Relaxed point defects in InS (I4/mmm)

Each is one defect in a periodic cell, named by the atoms that it adds and removes. Nearby atoms may have rearranged, and its site needn't be the most stable one. Unless it was free, the lattice is the bulk crystal's, which may come from another functional.

One interstitial C atom (CIn24S24, charge +2), loosely relaxed in r2SCAN:
49
Lattice="7.9621 -7.9621 0 0 0 -11.2717 9.9527 1.9905 -5.6359" pbc="T T T"
In 17.188 -5.953 -16.014
In 14.042 -2.124 -15.561
C 10.461 1.478 -14.33
S 10.004 -5.993 -13.013
S 13.975 -5.975 -13.017
S 5.96 -2.024 -13.039
S 9.895 -2.037 -13.009
S 13.967 -2.027 -13.05
In 12.115 -3.912 -12.662
In 7.914 -0.191 -12.674
In 8.141 -3.985 -12.65
In 4.129 -0.007 -12.639
In 7.948 -4.041 -9.871
In 11.799 -4.022 -9.9
In 15.758 -3.91 -9.878
In 7.868 -0.034 -9.889
In 4.036 0.155 -9.859
In 11.691 -0.072 -9.812
S 5.942 -2.003 -9.559
S 9.947 1.972 -9.614
S 6.015 -5.925 -9.485
S 10.026 -5.899 -9.509
S 13.925 -5.948 -9.52
S 9.916 -1.962 -9.525
S 1.677 -1.668 -9.13
S 11.998 -3.877 -7.353
S 7.957 -0.044 -7.372
S 8.003 -4.002 -7.342
S 4.035 0.018 -7.337
S 0.179 -0.117 -7.1
In 6.172 -6.093 -6.971
In 14.212 -5.967 -6.986
In 10.285 -5.867 -7.008
In 6.277 -2.003 -7.041
In 10.102 -1.986 -6.986
In 2.545 -2.031 -6.763
In 13.587 -6.037 -4.258
In 9.808 -5.938 -4.265
In 5.719 -1.992 -4.316
In 9.674 -2.078 -4.235
S 3.989 -3.975 -3.956
S 7.924 -4.043 -3.92
S 11.917 -3.959 -3.911
S 3.938 0.001 -3.895
S 7.853 -0.029 -3.932
S 5.933 -5.933 -1.733
S 2.047 -2.023 -1.669
In 0.367 0.029 -1.528
In 4.094 -4.012 -1.433

One interstitial C atom (CIn24S24, charge +4), loosely relaxed in r2SCAN:
49
Lattice="7.9621 -7.9621 0 0 0 -11.2717 9.9527 1.9905 -5.6359" pbc="T T T"
S 6.379 -2.004 -13.116
S 9.509 -2.03 -13.077
S 9.973 -5.995 -13.013
S 13.937 -5.987 -13.017
In 12.085 -4.086 -12.654
In 3.851 0.024 -12.667
In 7.91 -4.44 -12.571
In 8.068 0.399 -12.555
In 8.146 -7.796 -9.909
In 15.749 -4.122 -9.912
In 4.153 -3.938 -9.883
In 11.825 -3.912 -9.895
In 4.068 0.023 -9.898
In 11.762 -0.006 -9.878
In 7.949 -3.923 -9.844
In 7.925 0.008 -9.831
S 5.974 -5.955 -9.565
S 9.998 -5.94 -9.563
S 6 -1.962 -9.592
S 9.916 -1.985 -9.576
S 13.906 -5.989 -9.54
S 2.056 -1.96 -9.509
S 13.857 -1.999 -9.521
S 8.001 -7.889 -7.401
S 15.9 -4.063 -7.405
S 4.004 -3.975 -7.363
S 11.924 -4.018 -7.371
S 3.994 0.019 -7.363
S 11.929 -0.006 -7.364
S 7.976 -3.97 -7.317
S 7.948 -0.047 -7.311
In 6.008 -2.008 -7.071
In 13.939 -6.09 -7.009
In 9.946 -5.898 -7.029
In 5.998 -5.816 -7.047
In 13.795 -2.177 -7.011
In 9.924 -2.035 -7.048
In 2.145 -1.845 -6.999
In 9.911 1.779 -7.023
In 5.55 -2.043 -4.354
In 10.036 -6.078 -4.253
In 13.874 -5.822 -4.252
In 10.37 -1.892 -4.343
S 7.967 -7.939 -3.905
S 11.968 -3.945 -3.884
S 3.977 0.023 -3.904
S 7.96 -3.549 -3.818
S 7.999 -0.418 -3.79
C 7.958 -2.006 -2.817

One interstitial C atom (CIn24S24), loosely relaxed in r2SCAN:
49
Lattice="7.9621 -7.9621 0 0 0 -11.2717 9.9527 1.9905 -5.6359" pbc="T T T"
In 13.849 -2.125 -15.561
In 10.024 1.808 -15.635
S 15.91 -4.06 -15.234
S 9.947 -5.902 -13.077
S 9.927 -1.969 -13.114
S 9.956 1.907 -13.101
S 13.824 -5.9 -12.919
S 5.866 -2.095 -12.933
In 12.046 -4.058 -12.695
In 15.958 -4.086 -12.713
In 7.991 -3.948 -12.724
In 3.993 -0.08 -12.673
In 8.263 -0.053 -12.702
In 11.683 -3.875 -9.96
In 7.91 0.013 -10.019
In 7.866 -4.096 -9.927
In 4.069 -0.009 -9.873
In 11.889 0.015 -9.913
S 9.963 -5.97 -9.61
S 13.914 -2.067 -9.638
S 2.134 -1.992 -9.572
S 9.899 -1.89 -9.598
S 9.892 1.872 -9.628
S 6.161 -1.819 -9.452
S 14.131 -6.124 -9.443
S 11.988 -4.058 -7.483
S 7.961 -4.069 -7.412
S 4.037 -4.024 -7.405
S 3.99 -0.002 -7.346
In 10.049 -6.01 -7.104
In 10.049 -2.158 -7.094
In 2.151 -1.992 -7.055
In 6.055 -2.114 -6.962
In 14.061 -5.958 -6.946
S 8.215 -0.01 -6.595
C 8.697 0.017 -4.854
In 9.973 -1.827 -4.379
In 5.952 -5.945 -4.286
In 9.901 -5.927 -4.314
In 13.753 -5.869 -4.192
In 5.786 -2.143 -4.204
S 7.919 -3.935 -3.984
S 11.9 -3.938 -3.955
S 3.907 0.05 -3.935
S 7.313 -0.004 -3.786
S 5.971 -5.953 -1.757
S 2.099 -2.036 -1.767
In 8.089 -7.854 -1.487
In 4.035 -3.955 -1.448

One interstitial C atom (CIn24S24, charge +1, atomic moments summing to 0.6 μB), loosely relaxed in r2SCAN:
49
Lattice="7.9621 -7.9621 0 0 0 -11.2717 9.9527 1.9905 -5.6359" pbc="T T T"
In 10.183 1.705 -15.679
In 13.927 -2.274 -15.555
S 15.896 -4.006 -15.227
S 9.943 1.926 -13.169
S 9.927 -5.904 -13.076
S 9.917 -1.978 -13.126
S 13.866 -5.932 -12.987
S 5.886 -2.037 -12.957
In 12.197 -3.992 -12.673
In 8.078 -3.855 -12.715
In 4.009 -0.03 -12.664
In 8.325 -0.007 -12.723
In 7.816 0.047 -10.059
In 11.623 -3.947 -9.962
In 7.79 -4.152 -9.94
In 15.822 -3.903 -9.924
In 4.072 -0.011 -9.865
In 11.741 0.003 -9.907
S 9.91 -5.971 -9.59
S 13.895 -2.107 -9.572
S 9.906 -1.913 -9.611
S 9.866 1.846 -9.577
S 14.071 -6.109 -9.458
S 2.136 -2.017 -9.541
S 6.137 -1.81 -9.447
S 11.986 -4.079 -7.476
S 4.027 -4.011 -7.395
S 7.984 -4 -7.41
S 15.942 -4.023 -7.38
S 3.986 0.017 -7.337
In 6.13 -6.116 -7.073
In 10.144 -5.989 -7.077
In 10.091 -2.148 -7.113
In 14.109 -5.839 -6.956
In 2.325 -1.993 -7.01
In 6.188 -2.061 -6.947
S 8.146 -0.06 -6.63
C 8.667 -0.051 -4.931
In 10.084 -1.88 -4.366
In 9.759 -5.972 -4.31
In 13.578 -5.989 -4.242
In 5.708 -2.184 -4.215
S 7.868 -3.972 -3.966
S 11.884 -3.94 -3.92
S 3.865 0.036 -3.922
S 7.36 -0.031 -3.812
S 2.068 -2.038 -1.753
In 8.04 -7.672 -1.459
In 3.993 -3.808 -1.399
